Relaxed structures: Fm-3m YN(100) on Fm-3m MgO(100)

4 cells of YN(100) on 5 of MgO(100), with [01-1] along [01-3]; the film is strained by −4.3% and −4.3% in the plane and +1.9% along its normal. The learned potential PET-MAD placed the film on the substrate, for up to three pairs of terminations. DFT then relaxed up to 6 Å on each side of the interface, with the rest of the substrate held and the rest of the film rigid, and the same atoms of each slab alone.

The strained slab of Fm-3m YN(100) alone (40 N and 40 Y atoms), relaxed in r2SCAN+rVV10:
80
Lattice="2.9591 5.9181 0 -5.9181 2.9591 0 0 0 35.84" pbc="T T F"
Y 0.828 2.136 6.742
Y -2.132 3.615 6.742
Y 2.307 5.095 6.743
Y -0.652 6.574 6.743
N -1.392 1.397 6.809
N -4.351 2.877 6.809
N 0.088 4.356 6.809
N -2.871 5.836 6.809
Y -1.391 1.396 9.197
N 0.827 2.137 9.177
Y -4.35 2.875 9.197
N -2.132 3.616 9.177
Y 0.088 4.355 9.197
N 2.307 5.096 9.176
Y -2.871 5.834 9.197
N -0.652 6.575 9.176
N -1.392 1.396 11.696
Y 0.828 2.136 11.696
N -4.351 2.876 11.696
Y -2.131 3.616 11.696
N 0.088 4.356 11.696
Y 2.307 5.095 11.696
N -2.871 5.835 11.696
Y -0.652 6.575 11.696
Y -1.392 1.396 14.187
N 0.828 2.136 14.187
Y -4.351 2.876 14.187
N -2.131 3.616 14.187
Y 0.088 4.356 14.187
N 2.307 5.095 14.187
Y -2.871 5.835 14.187
N -0.652 6.575 14.187
N -1.392 1.396 16.677
Y 0.828 2.136 16.677
N -4.351 2.876 16.677
Y -2.131 3.616 16.677
N 0.088 4.356 16.677
Y 2.307 5.095 16.677
N -2.871 5.835 16.677
Y -0.652 6.575 16.677
Y -1.392 1.396 19.167
N 0.828 2.136 19.167
Y -4.351 2.876 19.167
N -2.131 3.616 19.167
Y 0.088 4.356 19.167
N 2.307 5.095 19.167
Y -2.871 5.835 19.167
N -0.652 6.575 19.167
N -1.392 1.396 21.657
Y 0.828 2.136 21.657
N -4.351 2.876 21.657
Y -2.131 3.616 21.657
N 0.088 4.356 21.657
Y 2.307 5.095 21.657
N -2.871 5.835 21.657
Y -0.652 6.575 21.657
Y -1.392 1.396 24.147
N 0.828 2.136 24.147
Y -4.351 2.876 24.147
N -2.131 3.616 24.147
Y 0.088 4.356 24.147
N 2.307 5.095 24.147
Y -2.871 5.835 24.147
N -0.652 6.575 24.147
Y 0.829 2.136 26.647
Y -2.131 3.616 26.647
Y 2.308 5.095 26.647
Y -0.651 6.575 26.647
N -1.393 1.399 26.656
N -4.352 2.878 26.656
N 0.087 4.358 26.656
N -2.872 5.838 26.656
N 0.827 2.137 29.032
N -2.132 3.616 29.032
N 2.307 5.096 29.032
N -0.652 6.575 29.032
Y -1.392 1.396 29.1
Y -4.351 2.876 29.1
Y 0.088 4.355 29.1
Y -2.871 5.835 29.1
